Relaxed surfaces of Zr (P6/mmm)

Miller indices refer to the conventional cell with roughly a = 5.0 Å, c = 3.1 Å. A slab's termination, or an adsorbate's site, needn't be the most stable one. Unless it was free, the lattice is the bulk crystal's, which may come from another functional.

A (10-11) slab (Zr12), relaxed in RPBE:
12
Lattice="5.0838 0 0 2.5419 5.4262 0 0 0 23.5781" pbc="T T F"
Zr 5.084 5.211 7.588
Zr 5.084 1.935 8.048
Zr 2.542 4.019 8.358
Zr 2.542 1.612 10.097
Zr 5.084 3.715 10.478
Zr 5.084 0.408 10.931
Zr 2.542 3.435 12.647
Zr 2.542 0.128 13.1
Zr 5.084 2.232 13.481
Zr 2.542 5.251 15.22
Zr 2.542 1.908 15.53
Zr 5.084 4.058 15.99

A (10-11) slab with O added as an adsorbate (OZr36), relaxed in RPBE with the first 18 atoms held:
37
Lattice="7.6257 5.4262 0 -7.6257 5.4262 0 0 0 23.5781" pbc="T T F"
Zr -5.084 5.211 6.338
Zr 0 5.211 6.338
Zr 5.084 5.211 6.338
Zr 0 1.935 6.798
Zr -2.542 7.361 6.798
Zr 2.542 7.361 6.798
Zr -2.542 4.019 7.108
Zr 2.542 4.019 7.108
Zr 0 9.445 7.108
Zr -5.084 7.038 8.847
Zr 0 7.038 8.847
Zr 5.084 7.038 8.847
Zr -5.084 3.715 9.228
Zr 0 3.715 9.228
Zr 5.084 3.715 9.228
Zr 0 0.408 9.681
Zr -2.542 5.835 9.681
Zr 2.542 5.835 9.681
Zr -2.507 3.429 11.378
Zr 2.545 3.44 11.408
Zr 0.009 8.885 11.402
Zr -5.071 5.54 11.833
Zr 0.009 5.57 11.843
Zr 5.065 5.534 11.852
Zr -2.546 7.675 12.226
Zr 2.565 7.674 12.242
Zr 0.028 2.19 12.292
Zr -2.536 5.257 13.895
Zr 2.524 5.289 13.978
Zr -0.078 10.692 14.088
Zr -2.514 1.889 14.237
Zr -0.003 7.36 14.265
Zr 2.457 1.836 14.407
Zr -0.007 4.104 14.744
Zr 5.001 4.04 14.756
Zr -5.079 3.96 14.905
O -6.048 5.685 15.435

A (10-11) slab with O added as an adsorbate (OZr36), relaxed in RPBE with the first 18 atoms held:
37
Lattice="7.6257 5.4262 0 -7.6257 5.4262 0 0 0 23.5781" pbc="T T F"
Zr -5.084 5.211 6.338
Zr 0 5.211 6.338
Zr 5.084 5.211 6.338
Zr 0 1.935 6.798
Zr -2.542 7.361 6.798
Zr 2.542 7.361 6.798
Zr -2.542 4.019 7.108
Zr 2.542 4.019 7.108
Zr 0 9.445 7.108
Zr -5.084 7.038 8.847
Zr 0 7.038 8.847
Zr 5.084 7.038 8.847
Zr -5.084 3.715 9.228
Zr 0 3.715 9.228
Zr 5.084 3.715 9.228
Zr 0 0.408 9.681
Zr -2.542 5.835 9.681
Zr 2.542 5.835 9.681
Zr -2.555 3.421 11.416
Zr 2.555 3.421 11.416
Zr 0 8.849 11.374
Zr -5.087 5.548 11.86
Zr 5.087 5.548 11.86
Zr 0 5.564 11.858
Zr 0 2.247 12.215
Zr -2.542 7.657 12.246
Zr 2.542 7.657 12.246
Zr -2.554 5.255 13.958
Zr 2.554 5.255 13.958
Zr 0 10.674 13.968
Zr -2.415 1.891 14.306
Zr 2.415 1.891 14.306
Zr 0 7.364 14.27
O 0 1.958 14.565
Zr -5.044 4.029 14.732
Zr 5.044 4.029 14.732
Zr 0 4.095 14.805

A (10-11) slab with H added as an adsorbate (HZr36), relaxed in RPBE with the first 18 atoms held:
37
Lattice="7.6257 5.4262 0 -7.6257 5.4262 0 0 0 23.5781" pbc="T T F"
Zr -5.084 5.211 6.338
Zr 0 5.211 6.338
Zr 5.084 5.211 6.338
Zr 0 1.935 6.798
Zr -2.542 7.361 6.798
Zr 2.542 7.361 6.798
Zr -2.542 4.019 7.108
Zr 2.542 4.019 7.108
Zr 0 9.445 7.108
Zr -5.084 7.038 8.847
Zr 0 7.038 8.847
Zr 5.084 7.038 8.847
Zr -5.084 3.715 9.228
Zr 0 3.715 9.228
Zr 5.084 3.715 9.228
Zr 0 0.408 9.681
Zr -2.542 5.835 9.681
Zr 2.542 5.835 9.681
Zr -2.533 3.429 11.402
Zr 2.544 3.436 11.396
Zr 0.009 8.867 11.397
Zr 5.071 5.549 11.846
Zr -5.083 5.554 11.85
Zr 0.001 5.559 11.851
Zr 0.014 2.22 12.24
Zr -2.54 7.666 12.236
Zr 2.559 7.655 12.233
Zr -2.554 5.255 13.964
Zr 2.546 5.26 13.972
Zr 0.021 10.679 14.016
Zr -2.495 1.884 14.272
Zr 2.514 1.894 14.324
Zr 0 7.346 14.266
Zr -5.092 4.06 14.745
Zr -0.01 4.081 14.739
Zr 5.08 4.043 14.762
H -6.088 5.774 15.458

A (10-11) slab with H added as an adsorbate (HZr36), relaxed in RPBE with the first 18 atoms held:
37
Lattice="7.6257 5.4262 0 -7.6257 5.4262 0 0 0 23.5781" pbc="T T F"
Zr -5.084 5.211 6.338
Zr 0 5.211 6.338
Zr 5.084 5.211 6.338
Zr 0 1.935 6.798
Zr -2.542 7.361 6.798
Zr 2.542 7.361 6.798
Zr -2.542 4.019 7.108
Zr 2.542 4.019 7.108
Zr 0 9.445 7.108
Zr -5.084 7.038 8.847
Zr 0 7.038 8.847
Zr 5.084 7.038 8.847
Zr -5.084 3.715 9.228
Zr 0 3.715 9.228
Zr 5.084 3.715 9.228
Zr 0 0.408 9.681
Zr -2.542 5.835 9.681
Zr 2.542 5.835 9.681
Zr -2.534 3.438 11.393
Zr 2.542 3.435 11.4
Zr -0.008 8.864 11.393
Zr -5.084 5.551 11.86
Zr 0.01 5.555 11.85
Zr 5.073 5.555 11.85
Zr 0.006 2.221 12.243
Zr -2.548 7.647 12.243
Zr 2.542 7.675 12.226
Zr -2.527 5.231 13.977
Zr 2.542 5.292 13.967
Zr -0.015 10.657 13.977
Zr -2.516 1.91 14.271
Zr 2.542 1.897 14.331
Zr -0.025 7.336 14.271
Zr 0.016 4.064 14.741
Zr 5.068 4.064 14.741
Zr -5.084 4.075 14.768
H -5.084 5.832 15.767

A (20-21) slab (Zr15), relaxed in RPBE:
15
Lattice="5.0838 0 0 2.5419 7.7215 0 0 0 22.8366" pbc="T T F"
Zr 2.542 7.698 7.675
Zr 2.542 2.812 8.008
Zr 5.084 5.225 8.009
Zr 5.084 2.393 9.434
Zr 2.542 0.112 9.593
Zr 2.542 5.584 9.783
Zr 5.084 4.929 11.217
Zr 2.542 2.701 11.418
Zr 5.084 0.473 11.619
Zr 5.084 7.539 13.053
Zr 2.542 5.29 13.244
Zr 5.084 3.008 13.402
Zr 5.084 0.176 14.827
Zr 2.542 2.59 14.829
Zr 5.084 5.425 15.161

A (20-21) slab with O added as an adsorbate (OZr30), relaxed in RPBE with the first 16 atoms held:
31
Lattice="2.5419 7.7215 0 -10.1676 0 0 0 0 22.8366" pbc="T T F"
Zr -7.626 7.698 6.425
Zr -2.542 7.698 6.425
Zr -7.626 2.812 6.758
Zr -2.542 2.812 6.758
Zr -5.084 5.225 6.759
Zr 0 5.225 6.759
Zr -5.084 2.393 8.184
Zr 0 2.393 8.184
Zr -7.626 0.112 8.343
Zr -2.542 0.112 8.343
Zr -7.626 5.584 8.533
Zr -2.542 5.584 8.533
Zr -5.084 4.929 9.967
Zr 0 4.929 9.967
Zr -7.626 2.701 10.168
Zr -2.542 2.701 10.168
Zr -5.065 0.509 10.382
Zr -0.019 0.483 10.426
Zr 0.028 7.414 11.832
Zr -5.114 7.491 11.815
Zr -2.538 5.254 11.901
Zr -7.623 5.259 12.117
Zr 0.036 3.046 12.231
Zr -5.099 3.095 12.2
Zr -2.523 2.41 13.444
Zr -5.086 0.21 13.575
Zr 0.006 0.17 13.637
Zr -7.619 2.474 13.587
Zr -4.71 5.526 14.017
Zr -0.403 5.493 14.048
O -2.553 5.911 14.3

A (20-21) slab with O added as an adsorbate (OZr30), relaxed in RPBE with the first 16 atoms held:
31
Lattice="2.5419 7.7215 0 -10.1676 0 0 0 0 22.8366" pbc="T T F"
Zr -7.626 7.698 6.425
Zr -2.542 7.698 6.425
Zr -7.626 2.812 6.758
Zr -2.542 2.812 6.758
Zr -5.084 5.225 6.759
Zr 0 5.225 6.759
Zr -5.084 2.393 8.184
Zr 0 2.393 8.184
Zr -7.626 0.112 8.343
Zr -2.542 0.112 8.343
Zr -7.626 5.584 8.533
Zr -2.542 5.584 8.533
Zr -5.084 4.929 9.967
Zr 0 4.929 9.967
Zr -7.626 2.701 10.168
Zr -2.542 2.701 10.168
Zr -5.138 0.465 10.38
Zr 0.059 0.469 10.373
Zr 0.003 7.601 11.627
Zr -5.08 7.473 11.85
Zr -7.628 5.27 12.008
Zr -2.542 5.267 12.035
Zr -5.049 3.003 12.183
Zr -0.036 2.999 12.186
Zr -7.624 2.525 13.534
Zr -4.961 0.168 13.599
Zr -0.113 0.168 13.591
Zr -2.539 2.421 13.621
Zr 0.013 5.657 13.881
O -2.543 0.21 13.963
Zr -5.11 5.424 13.97

A (20-21) slab with O added as an adsorbate (OZr30), relaxed in RPBE with the first 16 atoms held:
31
Lattice="2.5419 7.7215 0 -10.1676 0 0 0 0 22.8366" pbc="T T F"
Zr -7.626 7.698 6.425
Zr -2.542 7.698 6.425
Zr -7.626 2.812 6.758
Zr -2.542 2.812 6.758
Zr -5.084 5.225 6.759
Zr 0 5.225 6.759
Zr -5.084 2.393 8.184
Zr 0 2.393 8.184
Zr -7.626 0.112 8.343
Zr -2.542 0.112 8.343
Zr -7.626 5.584 8.533
Zr -2.542 5.584 8.533
Zr -5.084 4.929 9.967
Zr 0 4.929 9.967
Zr -7.626 2.701 10.168
Zr -2.542 2.701 10.168
Zr -5.091 0.525 10.388
Zr 0.006 0.473 10.382
Zr -5.061 7.475 11.809
Zr -0.031 7.499 11.777
Zr -7.594 5.283 12.024
Zr -2.542 5.279 11.965
Zr 0.005 3.027 12.136
Zr -5.08 3.089 12.234
Zr -0.027 0.177 13.541
Zr -7.636 2.498 13.506
Zr -2.522 2.532 13.508
Zr -5.166 0.101 13.849
Zr 0.041 5.441 13.903
Zr -4.914 5.679 14.227
O -3.629 6.79 15.227

A (20-21) slab (Zr30), relaxed in RPBE with the first 16 atoms held:
30
Lattice="2.5419 7.7215 0 -10.1676 0 0 0 0 22.8366" pbc="T T F"
Zr -7.626 7.698 6.425
Zr -2.542 7.698 6.425
Zr -7.626 2.812 6.758
Zr -2.542 2.812 6.758
Zr -5.084 5.225 6.759
Zr 0 5.225 6.759
Zr -5.084 2.393 8.184
Zr 0 2.393 8.184
Zr -7.626 0.112 8.343
Zr -2.542 0.112 8.343
Zr -7.626 5.584 8.533
Zr -2.542 5.584 8.533
Zr -5.084 4.929 9.967
Zr 0 4.929 9.967
Zr -7.626 2.701 10.168
Zr -2.542 2.701 10.168
Zr -5.079 0.473 10.371
Zr -0.006 0.475 10.373
Zr -5.082 7.544 11.803
Zr -0.001 7.522 11.811
Zr -7.628 5.292 11.991
Zr -2.543 5.283 11.998
Zr -5.086 3.01 12.154
Zr -0.002 3.009 12.16
Zr -5.082 0.174 13.58
Zr -0.001 0.175 13.578
Zr -7.626 2.591 13.577
Zr -2.544 2.579 13.577
Zr -5.089 5.426 13.911
Zr 0.002 5.42 13.923

A (11-22) slab (Zr21), relaxed in RPBE:
21
Lattice="5.992 0 0 0 8.8054 0 0 0 23.0728" pbc="T T F"
Zr 3.042 1.415 7.586
Zr 3.042 7.391 7.586
Zr 0.105 0 7.693
Zr 0.854 2.878 8.864
Zr 3.833 4.403 8.913
Zr 0.854 5.927 8.864
Zr 1.679 0 10.172
Zr 4.691 1.479 10.208
Zr 4.691 7.326 10.208
Zr 2.518 2.96 11.536
Zr 5.514 4.403 11.536
Zr 2.518 5.845 11.536
Zr 3.357 0 12.901
Zr 0.345 1.479 12.865
Zr 0.345 7.326 12.865
Zr 4.182 2.878 14.209
Zr 1.204 4.403 14.16
Zr 4.182 5.927 14.209
Zr 4.931 0 15.38
Zr 1.995 1.415 15.486
Zr 1.995 7.391 15.486

A (11-22) slab with O added as an adsorbate (OZr42), relaxed in RPBE with the first 24 atoms held:
43
Lattice="5.992 8.8054 0 -5.992 8.8054 0 0 0 23.0728" pbc="T T F"
Zr -2.95 7.391 6.336
Zr 3.042 7.391 6.336
Zr -2.95 10.22 6.336
Zr 3.042 10.22 6.336
Zr -5.887 8.805 6.443
Zr 0.105 8.805 6.443
Zr 0.854 2.878 7.614
Zr 0.854 5.927 7.614
Zr 0.854 11.684 7.614
Zr 0.854 14.733 7.614
Zr -2.159 4.403 7.663
Zr -2.159 13.208 7.663
Zr -4.313 8.805 8.922
Zr 1.679 8.805 8.922
Zr -1.301 7.326 8.958
Zr 4.691 7.326 8.958
Zr -1.301 10.284 8.958
Zr 4.691 10.284 8.958
Zr -0.478 4.403 10.286
Zr -3.474 5.845 10.286
Zr 2.518 5.845 10.286
Zr -3.474 11.766 10.286
Zr 2.518 11.766 10.286
Zr -0.478 13.208 10.286
Zr 0.329 1.497 11.617
Zr 0.342 7.325 11.61
Zr 0.343 10.286 11.611
Zr 0.329 16.114 11.617
Zr -2.664 8.805 11.679
Zr 3.355 8.805 11.654
Zr 1.211 4.437 12.892
Zr -1.747 5.921 12.937
Zr -1.747 11.69 12.936
Zr 1.211 13.174 12.893
Zr -1.819 2.882 12.98
Zr -1.818 14.727 12.98
Zr -1.055 8.805 14.125
Zr -4.037 7.334 14.236
Zr 4.948 8.805 14.194
Zr -4.037 10.276 14.236
Zr 1.968 7.391 14.251
Zr 1.967 10.221 14.252
O -5.203 8.805 15.217

A (11-22) slab with O added as an adsorbate (OZr42), relaxed in RPBE with the first 24 atoms held:
43
Lattice="5.992 8.8054 0 -5.992 8.8054 0 0 0 23.0728" pbc="T T F"
Zr -2.95 7.391 6.336
Zr 3.042 7.391 6.336
Zr -2.95 10.22 6.336
Zr 3.042 10.22 6.336
Zr -5.887 8.805 6.443
Zr 0.105 8.805 6.443
Zr 0.854 2.878 7.614
Zr 0.854 5.927 7.614
Zr 0.854 11.684 7.614
Zr 0.854 14.733 7.614
Zr -2.159 4.403 7.663
Zr -2.159 13.208 7.663
Zr -4.313 8.805 8.922
Zr 1.679 8.805 8.922
Zr -1.301 7.326 8.958
Zr 4.691 7.326 8.958
Zr -1.301 10.284 8.958
Zr 4.691 10.284 8.958
Zr -0.478 4.403 10.286
Zr -3.474 5.845 10.286
Zr 2.518 5.845 10.286
Zr -3.474 11.766 10.286
Zr 2.518 11.766 10.286
Zr -0.478 13.208 10.286
Zr 0.353 1.488 11.614
Zr 0.33 7.33 11.611
Zr 0.33 10.281 11.611
Zr 0.354 16.122 11.615
Zr -2.643 8.805 11.659
Zr 3.352 8.805 11.661
Zr 1.206 4.455 12.893
Zr -1.822 5.933 12.947
Zr -1.822 11.678 12.947
Zr 1.206 13.156 12.893
Zr -1.776 2.877 12.972
Zr -1.776 14.735 12.973
Zr 4.967 8.805 14.118
Zr 1.984 7.398 14.221
Zr 1.987 10.211 14.219
Zr -4.041 7.402 14.322
Zr -1.141 8.805 14.279
Zr -4.041 10.209 14.321
O -2.865 8.806 15.422

A (20-21) slab with H added as an adsorbate (HZr30), relaxed in RPBE with the first 16 atoms held:
31
Lattice="2.5419 7.7215 0 -10.1676 0 0 0 0 22.8366" pbc="T T F"
Zr -7.626 7.698 6.425
Zr -2.542 7.698 6.425
Zr -7.626 2.812 6.758
Zr -2.542 2.812 6.758
Zr -5.084 5.225 6.759
Zr 0 5.225 6.759
Zr -5.084 2.393 8.184
Zr 0 2.393 8.184
Zr -7.626 0.112 8.343
Zr -2.542 0.112 8.343
Zr -7.626 5.584 8.533
Zr -2.542 5.584 8.533
Zr -5.084 4.929 9.967
Zr 0 4.929 9.967
Zr -7.626 2.701 10.168
Zr -2.542 2.701 10.168
Zr 0.041 0.447 10.4
Zr -5.146 0.494 10.381
Zr -0.032 7.625 11.739
Zr -2.532 5.301 11.946
Zr -5.103 7.4 11.855
Zr -7.625 5.221 12.108
Zr -5.063 3.034 12.18
Zr -0.009 3.018 12.152
Zr -7.632 2.375 13.48
Zr -5.082 0.147 13.567
Zr -0.055 0.154 13.588
Zr -2.526 2.629 13.58
Zr -0.048 5.509 13.886
Zr -4.919 5.381 14.007
H -8.102 5.849 14.109

A (20-21) slab with H added as an adsorbate (HZr30), relaxed in RPBE with the first 16 atoms held:
31
Lattice="2.5419 7.7215 0 -10.1676 0 0 0 0 22.8366" pbc="T T F"
Zr -7.626 7.698 6.425
Zr -2.542 7.698 6.425
Zr -7.626 2.812 6.758
Zr -2.542 2.812 6.758
Zr -5.084 5.225 6.759
Zr 0 5.225 6.759
Zr -5.084 2.393 8.184
Zr 0 2.393 8.184
Zr -7.626 0.112 8.343
Zr -2.542 0.112 8.343
Zr -7.626 5.584 8.533
Zr -2.542 5.584 8.533
Zr -5.084 4.929 9.967
Zr 0 4.929 9.967
Zr -7.626 2.701 10.168
Zr -2.542 2.701 10.168
Zr -5.097 0.475 10.374
Zr 0.001 0.502 10.373
Zr -5.102 7.512 11.798
Zr -0.003 7.53 11.765
Zr -7.624 5.276 11.97
Zr -2.525 5.284 12.017
Zr -5.07 3.016 12.144
Zr 0.004 3.049 12.215
Zr -7.615 2.551 13.534
Zr -5.087 0.179 13.555
Zr -2.546 2.541 13.56
Zr -0.096 0.108 13.673
Zr -5.098 5.43 13.901
Zr 0.126 5.633 14.031
H 1.45 6.752 15.126

A (11-22) slab with H added as an adsorbate (HZr42), relaxed in RPBE with the first 24 atoms held:
43
Lattice="5.992 8.8054 0 -5.992 8.8054 0 0 0 23.0728" pbc="T T F"
Zr -2.95 7.391 6.336
Zr 3.042 7.391 6.336
Zr -2.95 10.22 6.336
Zr 3.042 10.22 6.336
Zr -5.887 8.805 6.443
Zr 0.105 8.805 6.443
Zr 0.854 2.878 7.614
Zr 0.854 5.927 7.614
Zr 0.854 11.684 7.614
Zr 0.854 14.733 7.614
Zr -2.159 4.403 7.663
Zr -2.159 13.208 7.663
Zr -4.313 8.805 8.922
Zr 1.679 8.805 8.922
Zr -1.301 7.326 8.958
Zr 4.691 7.326 8.958
Zr -1.301 10.284 8.958
Zr 4.691 10.284 8.958
Zr -0.478 4.403 10.286
Zr -3.474 5.845 10.286
Zr 2.518 5.845 10.286
Zr -3.474 11.766 10.286
Zr 2.518 11.766 10.286
Zr -0.478 13.208 10.286
Zr 0.342 1.48 11.62
Zr 0.342 7.325 11.62
Zr -2.635 8.828 11.647
Zr 3.357 8.782 11.647
Zr 0.354 10.287 11.62
Zr 0.354 16.13 11.62
Zr 1.223 13.208 12.895
Zr -1.792 2.902 12.99
Zr 1.152 4.403 12.957
Zr -1.792 5.903 12.99
Zr -1.814 11.694 12.96
Zr -1.814 14.722 12.96
H -0.692 4.403 14.023
Zr -1.065 8.812 14.12
Zr 4.927 8.798 14.12
Zr -3.997 7.392 14.245
Zr 2.004 7.39 14.239
Zr -3.989 10.221 14.239
Zr 1.995 10.219 14.245

A (11-22) slab with H added as an adsorbate (HZr42), relaxed in RPBE with the first 24 atoms held:
43
Lattice="5.992 8.8054 0 -5.992 8.8054 0 0 0 23.0728" pbc="T T F"
Zr -2.95 7.391 6.336
Zr 3.042 7.391 6.336
Zr -2.95 10.22 6.336
Zr 3.042 10.22 6.336
Zr -5.887 8.805 6.443
Zr 0.105 8.805 6.443
Zr 0.854 2.878 7.614
Zr 0.854 5.927 7.614
Zr 0.854 11.684 7.614
Zr 0.854 14.733 7.614
Zr -2.159 4.403 7.663
Zr -2.159 13.208 7.663
Zr -4.313 8.805 8.922
Zr 1.679 8.805 8.922
Zr -1.301 7.326 8.958
Zr 4.691 7.326 8.958
Zr -1.301 10.284 8.958
Zr 4.691 10.284 8.958
Zr -0.478 4.403 10.286
Zr -3.474 5.845 10.286
Zr 2.518 5.845 10.286
Zr -3.474 11.766 10.286
Zr 2.518 11.766 10.286
Zr -0.478 13.208 10.286
Zr 0.341 1.481 11.613
Zr 0.34 7.337 11.608
Zr -2.646 8.809 11.645
Zr 0.34 10.285 11.618
Zr 0.32 16.128 11.63
Zr 3.353 8.804 11.657
Zr -1.827 2.889 12.948
Zr 1.193 4.407 12.915
Zr 1.189 13.227 12.905
Zr -1.795 5.949 12.953
Zr -1.817 11.698 12.956
Zr -1.833 14.73 13.037
Zr -1.087 8.843 14.131
Zr -4.002 7.406 14.237
Zr 4.924 8.795 14.17
Zr -4.008 10.229 14.236
Zr 1.982 10.214 14.23
Zr 1.976 7.388 14.25
H 3.961 7.024 14.855
